Relaxed structures from a DFT study of these cases:
- a 2-atom Mo cluster on bare rutile TiO2(110)
- a single Mo adatom on bare rutile TiO2(110)
- a 3-atom Mo cluster on bare rutile TiO2(110)
- a 4-atom Mo cluster on bare rutile TiO2(110)
- a 5-atom Mo cluster on bare rutile TiO2(110)
- a 6-atom Mo cluster on bare rutile TiO2(110)

They can include metastable forms and reference structures, such as a clean host or a free molecule. Learned potentials proposed many of the starting structures, and made any amorphous part.

A slab (H12Mo2O78Ti36), relaxed in r2SCAN+rVV10 with the first 54 atoms held:
128
Lattice="10.9719 0 0 3.3121 10.4601 0 0 0 28.6" pbc="T T F"
H 0.693 0.504 2
H 3.074 2.247 2
H 5.455 3.991 2
H 7.836 5.734 2
H 10.216 7.477 2
H 12.597 9.221 2
H 6.2 1.511 2.433
O 2.484 1.582 2.391
O 4.865 3.325 2.391
H 8.581 3.255 2.433
H 10.962 4.998 2.433
O 7.245 5.068 2.391
H 2.371 6.741 2.433
O 9.626 6.812 2.391
H 4.751 8.485 2.433
O 12.007 8.555 2.391
H 7.132 10.228 2.433
O 3.415 10.298 2.391
O 6.676 0.872 3.001
O 9.057 2.615 3.001
O 11.438 4.358 3.001
O 2.846 6.102 3.001
O 5.227 7.845 3.001
O 7.608 9.588 3.001
Ti 0 0 4.27
Ti 5.486 0 4.27
O 9.032 0.152 4.27
O 4.321 1.591 4.27
Ti 2.381 1.743 4.27
Ti 7.867 1.743 4.27
O 11.413 1.895 4.27
O 6.701 3.335 4.27
Ti 4.761 3.487 4.27
Ti 10.247 3.487 4.27
O 2.821 3.639 4.27
O 9.082 5.078 4.27
Ti 1.656 5.23 4.27
Ti 7.142 5.23 4.27
O 5.202 5.382 4.27
O 11.463 6.822 4.27
Ti 4.037 6.973 4.27
Ti 9.523 6.973 4.27
O 7.583 7.125 4.27
O 2.871 8.565 4.27
Ti 6.417 8.717 4.27
Ti 11.903 8.717 4.27
O 9.964 8.869 4.27
O 5.252 10.308 4.27
O 6.676 0.872 5.538
O 9.057 2.615 5.538
O 11.438 4.358 5.538
O 2.846 6.102 5.538
O 5.227 7.845 5.538
O 7.608 9.588 5.538
O 2.4 1.729 6.301
O 4.787 3.479 6.29
O 7.185 5.222 6.291
O 9.527 6.955 6.294
O 11.922 8.698 6.293
O 3.334 10.45 6.302
Ti 3.642 2.611 7.433
Ti 13.093 9.531 7.436
O 8.636 0.694 7.531
Ti 1.229 0.835 7.462
O 4.748 1.032 7.55
O 11.027 2.436 7.527
O 2.432 4.183 7.537
Ti 6.049 4.399 7.473
O 4.799 5.937 7.545
Ti 10.666 7.775 7.478
O 5.669 9.747 7.548
Ti 9.082 2.573 7.59
O 7.137 2.761 7.576
Ti 11.479 4.334 7.592
O 9.513 4.49 7.58
Ti 8.374 6.065 7.643
O 11.895 6.242 7.563
O 7.184 7.693 7.562
Ti 5.253 7.813 7.633
O 3.29 7.998 7.558
O 9.565 9.424 7.557
Ti 7.642 9.568 7.613
Ti 6.7 0.862 7.718
Ti 2.861 6.086 7.705
O 4.748 3.457 8.828
O 7.112 5.235 8.806
O 9.581 6.967 8.813
O 11.942 8.742 8.834
O 2.393 1.73 8.854
O 3.332 10.459 8.855
O 9.115 2.508 9.52
O 11.512 4.3 9.517
O 5.208 7.859 9.524
O 7.602 9.641 9.52
O 6.7 0.851 9.571
O 2.868 6.082 9.565
Ti 2.42 1.732 10.636
Ti 4.756 3.437 10.612
Ti 11.941 8.751 10.62
Ti 3.319 10.439 10.637
Ti 10.337 3.369 10.721
O 9.075 5.023 10.659
O 7.648 7.146 10.726
Ti 7.061 5.205 10.802
Ti 9.65 6.955 10.81
Ti 6.407 8.808 10.807
O 6.612 3.287 10.924
O 5.132 5.267 10.92
O 11.579 6.912 10.916
O 9.118 0.15 11.029
O 4.282 1.57 11.004
O 11.468 1.844 11.024
O 2.815 3.562 11.015
Ti 1.683 5.236 11.038
Ti 4.068 6.952 11.028
O 2.92 8.612 11.005
O 10.092 8.883 10.955
O 5.239 10.332 11.022
Ti 8.857 10.42 11.042
Ti 7.872 1.778 11.054
O 6.701 0.866 12.118
O 9.011 2.857 12.063
O 11.253 4.513 12.057
O 2.872 6.091 12.113
O 5.45 7.664 12.068
O 7.683 9.383 12.065
Mo 9.161 5.147 12.637
Mo 7.565 6.885 12.697

A slab (H12Mo2O78Ti36, net moment 1.5 μB), relaxed in r2SCAN+rVV10 with the first 54 atoms held:
128
Lattice="10.9719 0 0 3.3121 10.4601 0 0 0 28.6" pbc="T T F"
H 0.693 0.504 2
H 3.074 2.247 2
H 5.455 3.991 2
H 7.836 5.734 2
H 10.216 7.477 2
H 12.597 9.221 2
H 6.2 1.511 2.433
O 2.484 1.582 2.391
O 4.865 3.325 2.391
H 8.581 3.255 2.433
H 10.962 4.998 2.433
O 7.245 5.068 2.391
H 2.371 6.741 2.433
O 9.626 6.812 2.391
H 4.751 8.485 2.433
O 12.007 8.555 2.391
H 7.132 10.228 2.433
O 3.415 10.298 2.391
O 6.676 0.872 3.001
O 9.057 2.615 3.001
O 11.438 4.358 3.001
O 2.846 6.102 3.001
O 5.227 7.845 3.001
O 7.608 9.588 3.001
Ti 0 0 4.27
Ti 5.486 0 4.27
O 9.032 0.152 4.27
O 4.321 1.591 4.27
Ti 2.381 1.743 4.27
Ti 7.867 1.743 4.27
O 11.413 1.895 4.27
O 6.701 3.335 4.27
Ti 4.761 3.487 4.27
Ti 10.247 3.487 4.27
O 2.821 3.639 4.27
O 9.082 5.078 4.27
Ti 1.656 5.23 4.27
Ti 7.142 5.23 4.27
O 5.202 5.382 4.27
O 11.463 6.822 4.27
Ti 4.037 6.973 4.27
Ti 9.523 6.973 4.27
O 7.583 7.125 4.27
O 2.871 8.565 4.27
Ti 6.417 8.717 4.27
Ti 11.903 8.717 4.27
O 9.964 8.869 4.27
O 5.252 10.308 4.27
O 6.676 0.872 5.538
O 9.057 2.615 5.538
O 11.438 4.358 5.538
O 2.846 6.102 5.538
O 5.227 7.845 5.538
O 7.608 9.588 5.538
O 2.401 1.728 6.302
O 4.794 3.484 6.294
O 7.159 5.207 6.299
O 9.538 6.956 6.299
O 11.928 8.706 6.306
O 3.33 10.446 6.311
Ti 3.632 2.65 7.439
Ti 10.709 7.804 7.432
O 8.645 0.69 7.536
Ti 1.234 0.864 7.452
O 11.024 2.438 7.543
Ti 8.29 6.063 7.498
O 9.573 9.414 7.542
Ti 13.11 9.575 7.468
Ti 6.681 0.847 7.56
O 4.75 1.025 7.57
Ti 9.091 2.607 7.562
O 7.133 2.758 7.584
O 2.429 4.185 7.562
Ti 6.001 4.36 7.585
O 9.506 4.501 7.58
O 4.798 5.935 7.56
Ti 2.858 6.089 7.599
O 11.879 6.254 7.56
O 7.19 7.683 7.561
Ti 5.244 7.837 7.617
O 3.29 8.006 7.553
O 5.673 9.748 7.569
Ti 11.449 4.347 7.722
Ti 7.627 9.579 7.716
O 4.757 3.46 8.811
O 7.155 5.257 8.814
O 9.567 6.988 8.837
O 2.366 1.718 8.851
O 11.924 8.712 8.864
O 3.322 10.45 8.866
O 6.722 0.782 9.529
O 9.14 2.551 9.533
O 2.82 6.128 9.532
O 5.228 7.871 9.537
O 11.461 4.34 9.584
O 7.633 9.578 9.582
Ti 2.339 1.691 10.627
Ti 9.589 6.982 10.62
Ti 11.918 8.695 10.643
Ti 3.343 10.454 10.648
Ti 7.966 1.616 10.666
O 6.714 3.292 10.702
Ti 4.661 3.384 10.669
O 5.181 5.305 10.757
Ti 7.22 5.302 10.79
Ti 3.975 7.031 10.803
O 4.246 1.553 10.932
O 2.8 3.546 10.942
O 9.171 5.16 10.933
O 7.722 7.157 10.926
O 9.08 0.1 11.029
O 11.406 1.829 11.039
O 11.51 6.861 11.017
O 2.869 8.59 11.035
Ti 6.453 8.68 11.038
O 10.049 8.863 11.033
O 5.217 10.283 11.022
Ti 10.243 3.51 11.062
Ti 1.686 5.213 11.05
Ti 8.815 10.451 11.065
O 6.625 1.097 12.077
O 8.84 2.767 12.078
O 11.46 4.343 12.127
O 3.03 5.982 12.072
O 5.356 7.564 12.077
O 7.624 9.575 12.125
Mo 6.752 3.278 12.662
Mo 5.482 5.292 12.71

A slab (H12Mo2O78Ti36, net moment 1.5 μB), relaxed in r2SCAN+rVV10 with the first 54 atoms held:
128
Lattice="10.9719 0 0 3.3121 10.4601 0 0 0 28.6" pbc="T T F"
H 0.693 0.504 2
H 3.074 2.247 2
H 5.455 3.991 2
H 7.836 5.734 2
H 10.216 7.477 2
H 12.597 9.221 2
H 6.2 1.511 2.433
O 2.484 1.582 2.391
O 4.865 3.325 2.391
H 8.581 3.255 2.433
H 10.962 4.998 2.433
O 7.245 5.068 2.391
H 2.371 6.741 2.433
O 9.626 6.812 2.391
H 4.751 8.485 2.433
O 12.007 8.555 2.391
H 7.132 10.228 2.433
O 3.415 10.298 2.391
O 6.676 0.872 3.001
O 9.057 2.615 3.001
O 11.438 4.358 3.001
O 2.846 6.102 3.001
O 5.227 7.845 3.001
O 7.608 9.588 3.001
Ti 0 0 4.27
Ti 5.486 0 4.27
O 9.032 0.152 4.27
O 4.321 1.591 4.27
Ti 2.381 1.743 4.27
Ti 7.867 1.743 4.27
O 11.413 1.895 4.27
O 6.701 3.335 4.27
Ti 4.761 3.487 4.27
Ti 10.247 3.487 4.27
O 2.821 3.639 4.27
O 9.082 5.078 4.27
Ti 1.656 5.23 4.27
Ti 7.142 5.23 4.27
O 5.202 5.382 4.27
O 11.463 6.822 4.27
Ti 4.037 6.973 4.27
Ti 9.523 6.973 4.27
O 7.583 7.125 4.27
O 2.871 8.565 4.27
Ti 6.417 8.717 4.27
Ti 11.903 8.717 4.27
O 9.964 8.869 4.27
O 5.252 10.308 4.27
O 6.676 0.872 5.538
O 9.057 2.615 5.538
O 11.438 4.358 5.538
O 2.846 6.102 5.538
O 5.227 7.845 5.538
O 7.608 9.588 5.538
O 2.4 1.731 6.298
O 4.78 3.474 6.293
O 7.161 5.217 6.293
O 9.544 6.963 6.303
O 11.928 8.71 6.307
O 3.328 10.447 6.303
Ti 10.733 7.833 7.444
O 8.643 0.695 7.542
Ti 1.224 0.867 7.463
O 11.02 2.444 7.549
Ti 3.6 2.624 7.466
Ti 5.964 4.339 7.52
Ti 8.321 6.076 7.456
Ti 13.124 9.595 7.481
Ti 6.68 0.852 7.576
O 4.746 1.023 7.582
Ti 9.086 2.609 7.574
O 7.127 2.764 7.571
O 2.427 4.189 7.568
O 9.504 4.512 7.582
O 4.805 5.935 7.558
Ti 2.851 6.092 7.581
O 11.88 6.258 7.568
O 7.19 7.671 7.568
Ti 5.247 7.843 7.577
O 3.29 8.004 7.554
O 9.571 9.413 7.556
O 5.676 9.744 7.56
Ti 11.45 4.348 7.736
Ti 7.623 9.578 7.735
O 2.366 1.717 8.837
O 4.766 3.474 8.802
O 7.164 5.231 8.805
O 9.563 6.988 8.85
O 11.921 8.714 8.862
O 3.327 10.454 8.853
O 6.721 0.801 9.545
O 9.129 2.562 9.543
O 2.817 6.132 9.542
O 5.222 7.895 9.54
O 11.456 4.342 9.603
O 7.618 9.571 9.602
Ti 2.297 1.66 10.64
Ti 4.64 3.376 10.649
Ti 7.269 5.301 10.65
Ti 9.597 7.004 10.625
Ti 11.919 8.709 10.647
Ti 0.061 0.022 10.662
Ti 7.979 1.617 10.711
O 6.706 3.337 10.735
O 5.229 5.354 10.737
Ti 3.973 7.091 10.717
O 4.27 1.564 10.923
O 2.803 3.565 10.932
O 9.134 5.15 10.922
O 7.691 7.121 10.932
O 9.061 0.096 11.041
O 11.499 6.866 11.022
O 2.847 8.58 11.037
O 10.038 8.86 11.028
Ti 5.499 0.025 11.073
O 11.384 1.863 11.106
Ti 10.257 3.489 11.083
Ti 1.702 5.202 11.07
Ti 6.45 8.697 11.078
O 5.235 10.261 11.099
O 6.621 1.123 12.095
O 8.838 2.768 12.091
O 11.449 4.376 12.144
O 3.092 5.944 12.093
O 5.325 7.561 12.087
O 7.647 9.566 12.145
Mo 6.697 3.341 12.683
Mo 5.228 5.345 12.684

A slab (H12Mo2O78Ti36), relaxed in PBEsol with the first 54 atoms held:
128
Lattice="10.9719 0 0 3.3121 10.4601 0 0 0 28.6" pbc="T T F"
H 0.693 0.504 2
H 3.074 2.247 2
H 5.455 3.991 2
H 7.836 5.734 2
H 10.216 7.477 2
H 12.597 9.221 2
H 6.2 1.511 2.433
O 2.484 1.582 2.391
O 4.865 3.325 2.391
H 8.581 3.255 2.433
H 10.962 4.998 2.433
O 7.245 5.068 2.391
H 2.371 6.741 2.433
O 9.626 6.812 2.391
H 4.751 8.485 2.433
O 12.007 8.555 2.391
H 7.132 10.228 2.433
O 3.415 10.298 2.391
O 6.676 0.872 3.001
O 9.057 2.615 3.001
O 11.438 4.358 3.001
O 2.846 6.102 3.001
O 5.227 7.845 3.001
O 7.608 9.588 3.001
Ti 0 0 4.27
Ti 5.486 0 4.27
O 9.032 0.152 4.27
O 4.321 1.591 4.27
Ti 2.381 1.743 4.27
Ti 7.867 1.743 4.27
O 11.413 1.895 4.27
O 6.701 3.335 4.27
Ti 4.761 3.487 4.27
Ti 10.247 3.487 4.27
O 2.821 3.639 4.27
O 9.082 5.078 4.27
Ti 1.656 5.23 4.27
Ti 7.142 5.23 4.27
O 5.202 5.382 4.27
O 11.463 6.822 4.27
Ti 4.037 6.973 4.27
Ti 9.523 6.973 4.27
O 7.583 7.125 4.27
O 2.871 8.565 4.27
Ti 6.417 8.717 4.27
Ti 11.903 8.717 4.27
O 9.964 8.869 4.27
O 5.252 10.308 4.27
O 6.676 0.872 5.538
O 9.057 2.615 5.538
O 11.438 4.358 5.538
O 2.846 6.102 5.538
O 5.227 7.845 5.538
O 7.608 9.588 5.538
O 2.405 1.722 6.307
O 4.796 3.474 6.292
O 7.191 5.224 6.291
O 9.531 6.95 6.297
O 11.924 8.691 6.299
O 3.337 10.442 6.309
Ti 3.64 2.62 7.432
Ti 13.087 9.539 7.441
O 8.639 0.691 7.522
Ti 1.231 0.833 7.467
O 11.031 2.434 7.519
O 2.434 4.183 7.53
Ti 6.048 4.41 7.472
Ti 10.656 7.785 7.476
O 4.75 1.028 7.566
Ti 9.081 2.576 7.57
O 7.145 2.762 7.579
Ti 11.478 4.339 7.563
O 9.52 4.488 7.586
O 4.797 5.935 7.55
Ti 8.362 6.075 7.644
O 11.893 6.236 7.571
O 7.184 7.69 7.56
O 3.291 7.993 7.572
O 9.569 9.427 7.552
Ti 7.642 9.566 7.637
O 5.673 9.743 7.558
Ti 6.696 0.868 7.71
Ti 2.858 6.092 7.712
Ti 5.251 7.814 7.662
O 4.742 3.469 8.825
O 7.111 5.241 8.807
O 9.569 6.987 8.824
O 11.941 8.742 8.843
O 2.39 1.73 8.859
O 3.335 10.458 8.861
O 9.133 2.481 9.512
O 11.54 4.283 9.511
O 5.225 7.84 9.542
O 7.619 9.601 9.534
O 6.72 0.852 9.567
O 2.869 6.064 9.576
Ti 2.431 1.715 10.639
Ti 10.374 3.344 10.636
Ti 4.751 3.448 10.609
O 9.102 5.014 10.579
Ti 11.934 8.758 10.629
Ti 3.336 10.418 10.643
Ti 7.093 5.167 10.802
Ti 9.662 6.928 10.791
O 7.681 7.113 10.828
O 6.609 3.266 10.897
O 5.158 5.267 10.942
O 11.576 6.911 10.947
Ti 6.439 8.78 10.895
O 4.295 1.572 10.986
Ti 7.866 1.76 11.038
O 11.471 1.833 11.036
O 2.817 3.552 11.036
Ti 1.709 5.239 11.046
Ti 4.094 6.953 11.029
O 2.92 8.601 11.014
O 10.082 8.866 10.961
O 5.249 10.323 11.033
Ti 8.857 10.418 11.025
O 9.129 0.145 11.052
O 8.971 2.929 12.048
O 11.239 4.526 12.048
O 6.712 0.864 12.106
O 2.884 6.088 12.117
O 5.451 7.658 12.086
O 7.682 9.453 12.078
Mo 9.196 4.997 12.561
Mo 7.641 6.646 12.77

A slab (H12Mo2O78Ti36), relaxed in rev-vdW-DF2 with the first 54 atoms held:
128
Lattice="10.9719 0 0 3.3121 10.4601 0 0 0 28.6" pbc="T T F"
H 0.693 0.504 2
H 3.074 2.247 2
H 5.455 3.991 2
H 7.836 5.734 2
H 10.216 7.477 2
H 12.597 9.221 2
H 6.2 1.511 2.433
O 2.484 1.582 2.391
O 4.865 3.325 2.391
H 8.581 3.255 2.433
H 10.962 4.998 2.433
O 7.245 5.068 2.391
H 2.371 6.741 2.433
O 9.626 6.812 2.391
H 4.751 8.485 2.433
O 12.007 8.555 2.391
H 7.132 10.228 2.433
O 3.415 10.298 2.391
O 6.676 0.872 3.001
O 9.057 2.615 3.001
O 11.438 4.358 3.001
O 2.846 6.102 3.001
O 5.227 7.845 3.001
O 7.608 9.588 3.001
Ti 0 0 4.27
Ti 5.486 0 4.27
O 9.032 0.152 4.27
O 4.321 1.591 4.27
Ti 2.381 1.743 4.27
Ti 7.867 1.743 4.27
O 11.413 1.895 4.27
O 6.701 3.335 4.27
Ti 4.761 3.487 4.27
Ti 10.247 3.487 4.27
O 2.821 3.639 4.27
O 9.082 5.078 4.27
Ti 1.656 5.23 4.27
Ti 7.142 5.23 4.27
O 5.202 5.382 4.27
O 11.463 6.822 4.27
Ti 4.037 6.973 4.27
Ti 9.523 6.973 4.27
O 7.583 7.125 4.27
O 2.871 8.565 4.27
Ti 6.417 8.717 4.27
Ti 11.903 8.717 4.27
O 9.964 8.869 4.27
O 5.252 10.308 4.27
O 6.676 0.872 5.538
O 9.057 2.615 5.538
O 11.438 4.358 5.538
O 2.846 6.102 5.538
O 5.227 7.845 5.538
O 7.608 9.588 5.538
O 2.408 1.72 6.318
O 4.799 3.473 6.307
O 7.191 5.221 6.309
O 9.533 6.947 6.312
O 11.923 8.687 6.314
O 3.339 10.439 6.321
O 8.643 0.69 7.543
Ti 1.219 0.849 7.486
O 11.033 2.43 7.535
Ti 3.639 2.621 7.452
O 2.433 4.179 7.546
Ti 6.051 4.405 7.5
Ti 10.656 7.781 7.5
Ti 13.088 9.537 7.46
O 4.751 1.026 7.593
Ti 9.073 2.581 7.588
O 7.143 2.762 7.607
Ti 11.472 4.349 7.578
O 9.52 4.486 7.608
O 4.799 5.934 7.569
O 11.893 6.237 7.597
O 7.186 7.689 7.576
O 3.293 7.993 7.602
O 9.569 9.423 7.575
O 5.673 9.742 7.583
Ti 8.351 6.086 7.675
Ti 5.247 7.822 7.684
Ti 7.632 9.575 7.658
Ti 6.7 0.854 7.76
Ti 2.868 6.082 7.758
O 2.39 1.73 8.892
O 4.741 3.471 8.861
O 7.114 5.241 8.852
O 9.563 6.986 8.867
O 11.939 8.743 8.879
O 3.334 10.458 8.894
O 9.135 2.478 9.547
O 11.539 4.279 9.544
O 6.729 0.837 9.609
O 2.871 6.059 9.613
O 5.235 7.84 9.581
O 7.62 9.591 9.575
O 9.109 5.004 10.648
Ti 2.433 1.713 10.68
Ti 10.376 3.343 10.673
Ti 4.757 3.447 10.651
Ti 11.936 8.749 10.67
Ti 3.338 10.417 10.683
Ti 9.658 6.928 10.847
O 6.618 3.261 10.942
Ti 7.102 5.162 10.863
O 7.676 7.111 10.911
Ti 6.437 8.774 10.933
O 4.301 1.569 11.03
O 5.164 5.268 11.004
O 11.577 6.897 10.987
O 2.92 8.592 11.046
O 10.08 8.861 11.015
O 9.128 0.141 11.099
Ti 7.877 1.754 11.107
O 11.473 1.831 11.085
O 2.822 3.551 11.087
Ti 1.711 5.227 11.109
Ti 4.097 6.954 11.096
O 5.252 10.318 11.076
Ti 8.851 10.414 11.095
O 8.986 2.903 12.117
O 11.261 4.5 12.112
O 7.676 9.458 12.144
O 6.711 0.865 12.183
O 2.883 6.085 12.189
O 5.424 7.683 12.152
Mo 9.207 4.99 12.654
Mo 7.658 6.632 12.877

A slab (H12Mo3O78Ti36), relaxed in r2SCAN+rVV10 with the first 54 atoms held:
129
Lattice="10.9719 0 0 3.3121 10.4601 0 0 0 28.6" pbc="T T F"
H 0.693 0.504 2
H 3.074 2.247 2
H 5.455 3.991 2
H 7.836 5.734 2
H 10.216 7.477 2
H 12.597 9.221 2
H 6.2 1.511 2.433
O 2.484 1.582 2.391
O 4.865 3.325 2.391
H 8.581 3.255 2.433
H 10.962 4.998 2.433
O 7.245 5.068 2.391
H 2.371 6.741 2.433
O 9.626 6.812 2.391
H 4.751 8.485 2.433
O 12.007 8.555 2.391
H 7.132 10.228 2.433
O 3.415 10.298 2.391
O 6.676 0.872 3.001
O 9.057 2.615 3.001
O 11.438 4.358 3.001
O 2.846 6.102 3.001
O 5.227 7.845 3.001
O 7.608 9.588 3.001
Ti 0 0 4.27
Ti 5.486 0 4.27
O 9.032 0.152 4.27
O 4.321 1.591 4.27
Ti 2.381 1.743 4.27
Ti 7.867 1.743 4.27
O 11.413 1.895 4.27
O 6.701 3.335 4.27
Ti 4.761 3.487 4.27
Ti 10.247 3.487 4.27
O 2.821 3.639 4.27
O 9.082 5.078 4.27
Ti 1.656 5.23 4.27
Ti 7.142 5.23 4.27
O 5.202 5.382 4.27
O 11.463 6.822 4.27
Ti 4.037 6.973 4.27
Ti 9.523 6.973 4.27
O 7.583 7.125 4.27
O 2.871 8.565 4.27
Ti 6.417 8.717 4.27
Ti 11.903 8.717 4.27
O 9.964 8.869 4.27
O 5.252 10.308 4.27
O 6.676 0.872 5.538
O 9.057 2.615 5.538
O 11.438 4.358 5.538
O 2.846 6.102 5.538
O 5.227 7.845 5.538
O 7.608 9.588 5.538
O 2.401 1.732 6.294
O 4.781 3.477 6.294
O 7.176 5.229 6.288
O 9.565 6.975 6.301
O 11.905 8.691 6.304
O 3.318 10.437 6.288
Ti 1.17 0.813 7.424
Ti 6.016 4.379 7.413
O 4.739 1.036 7.543
O 11.017 2.438 7.529
Ti 3.613 2.568 7.452
O 2.434 4.181 7.53
O 4.815 5.93 7.541
Ti 8.46 6.139 7.502
O 7.184 7.687 7.548
Ti 13.027 9.506 7.494
O 5.671 9.74 7.541
O 8.632 0.714 7.555
Ti 6.717 0.862 7.619
O 7.125 2.774 7.554
Ti 11.474 4.319 7.559
O 9.518 4.5 7.561
Ti 2.876 6.085 7.622
O 11.898 6.231 7.579
O 3.305 7.986 7.569
O 9.554 9.433 7.562
Ti 7.627 9.542 7.56
Ti 9.076 2.611 7.718
Ti 5.238 7.835 7.718
Ti 10.736 7.814 7.684
O 0.042 0.014 8.822
O 2.398 1.74 8.839
O 4.776 3.483 8.837
O 7.138 5.211 8.825
O 9.514 6.948 8.831
O 11.937 8.725 8.834
O 6.681 0.908 9.525
O 11.486 4.26 9.507
O 2.913 6.055 9.529
O 7.559 9.624 9.502
O 9.076 2.607 9.569
O 5.254 7.829 9.569
Ti 0.035 0.001 10.609
Ti 2.38 1.72 10.617
Ti 4.804 3.497 10.611
Ti 7.152 5.214 10.601
Ti 5.378 0.07 10.707
Ti 1.711 5.073 10.713
O 11.467 6.767 10.761
O 9.934 8.853 10.761
O 9.164 0.202 10.939
O 9.014 5.039 10.944
O 2.981 8.642 10.933
Ti 11.972 8.748 10.899
O 4.315 1.636 10.974
Ti 7.91 1.737 11.041
O 11.492 1.884 10.995
O 6.675 3.336 10.983
Ti 10.269 3.49 11.043
O 2.886 3.587 10.987
O 5.221 5.326 10.991
Ti 9.499 6.929 11.025
Ti 4.065 6.985 11.041
O 7.551 7.04 10.951
Ti 6.452 8.703 11.043
O 5.292 10.355 10.987
O 11.461 4.483 12.038
O 7.76 9.543 12.036
O 6.735 0.721 12.106
O 9.074 2.615 12.122
O 2.744 6.174 12.11
O 5.255 7.834 12.122
Mo 11.856 6.986 12.723
Mo 10.25 9.16 12.722
Mo 9.754 7.113 13.624

A slab (H12Mo3O78Ti36, net moment 2 μB), relaxed in r2SCAN+rVV10 with the first 54 atoms held:
129
Lattice="10.9719 0 0 3.3121 10.4601 0 0 0 28.6" pbc="T T F"
H 0.693 0.504 2
H 3.074 2.247 2
H 5.455 3.991 2
H 7.836 5.734 2
H 10.216 7.477 2
H 12.597 9.221 2
H 6.2 1.511 2.433
O 2.484 1.582 2.391
O 4.865 3.325 2.391
H 8.581 3.255 2.433
H 10.962 4.998 2.433
O 7.245 5.068 2.391
H 2.371 6.741 2.433
O 9.626 6.812 2.391
H 4.751 8.485 2.433
O 12.007 8.555 2.391
H 7.132 10.228 2.433
O 3.415 10.298 2.391
O 6.676 0.872 3.001
O 9.057 2.615 3.001
O 11.438 4.358 3.001
O 2.846 6.102 3.001
O 5.227 7.845 3.001
O 7.608 9.588 3.001
Ti 0 0 4.27
Ti 5.486 0 4.27
O 9.032 0.152 4.27
O 4.321 1.591 4.27
Ti 2.381 1.743 4.27
Ti 7.867 1.743 4.27
O 11.413 1.895 4.27
O 6.701 3.335 4.27
Ti 4.761 3.487 4.27
Ti 10.247 3.487 4.27
O 2.821 3.639 4.27
O 9.082 5.078 4.27
Ti 1.656 5.23 4.27
Ti 7.142 5.23 4.27
O 5.202 5.382 4.27
O 11.463 6.822 4.27
Ti 4.037 6.973 4.27
Ti 9.523 6.973 4.27
O 7.583 7.125 4.27
O 2.871 8.565 4.27
Ti 6.417 8.717 4.27
Ti 11.903 8.717 4.27
O 9.964 8.869 4.27
O 5.252 10.308 4.27
O 6.676 0.872 5.538
O 9.057 2.615 5.538
O 11.438 4.358 5.538
O 2.846 6.102 5.538
O 5.227 7.845 5.538
O 7.608 9.588 5.538
O 2.414 1.724 6.294
O 4.805 3.486 6.292
O 7.156 5.194 6.295
O 9.55 6.951 6.298
O 11.928 8.697 6.31
O 3.332 10.439 6.307
Ti 1.238 0.881 7.433
Ti 10.703 7.811 7.437
O 8.64 0.69 7.536
O 11.025 2.44 7.527
Ti 3.666 2.648 7.451
Ti 8.293 6.03 7.477
O 7.18 7.684 7.522
O 9.568 9.41 7.535
Ti 13.12 9.565 7.468
Ti 6.699 0.853 7.616
O 4.747 1 7.578
Ti 9.085 2.595 7.559
O 7.146 2.747 7.597
O 2.433 4.2 7.551
Ti 5.985 4.362 7.63
O 9.52 4.497 7.588
O 4.792 5.942 7.568
Ti 2.85 6.083 7.55
O 11.884 6.246 7.576
Ti 5.259 7.839 7.553
O 3.296 7.998 7.551
Ti 7.636 9.571 7.629
O 5.683 9.739 7.56
Ti 11.459 4.337 7.704
O 2.35 1.737 8.834
O 4.771 3.434 8.799
O 7.169 5.285 8.805
O 9.529 7.012 8.849
O 11.927 8.703 8.873
O 3.325 10.446 8.868
O 9.168 2.526 9.527
O 5.249 7.881 9.534
O 6.729 0.755 9.551
O 11.488 4.312 9.58
O 2.815 6.139 9.553
O 7.651 9.506 9.579
Ti 2.34 1.734 10.606
O 6.75 3.287 10.618
Ti 9.591 6.96 10.621
Ti 11.942 8.668 10.65
Ti 3.338 10.442 10.645
Ti 8.014 1.673 10.748
Ti 4.769 3.283 10.741
O 5.152 5.342 10.701
Ti 4.03 7.02 10.658
Ti 7.186 5.19 10.83
O 4.222 1.483 10.863
O 9.182 5.128 10.878
O 9.089 0.078 11.037
O 11.417 1.806 11.036
O 2.823 3.522 10.964
Ti 10.26 3.51 11.027
Ti 1.698 5.175 11.05
O 11.503 6.837 11.016
O 2.901 8.57 11.031
Ti 6.529 8.824 10.951
O 5.226 10.281 11.01
Ti 5.589 0.014 11.066
O 10.082 8.865 11.06
O 7.776 7.168 11.189
O 6.586 1.172 12.1
O 8.892 2.734 12.057
O 11.467 4.333 12.126
O 3.039 5.926 12.114
O 5.425 7.589 12.106
O 7.648 9.615 12.133
Mo 6.62 3.381 12.629
Mo 4.942 5.099 12.701
Mo 6.807 6.425 12.993
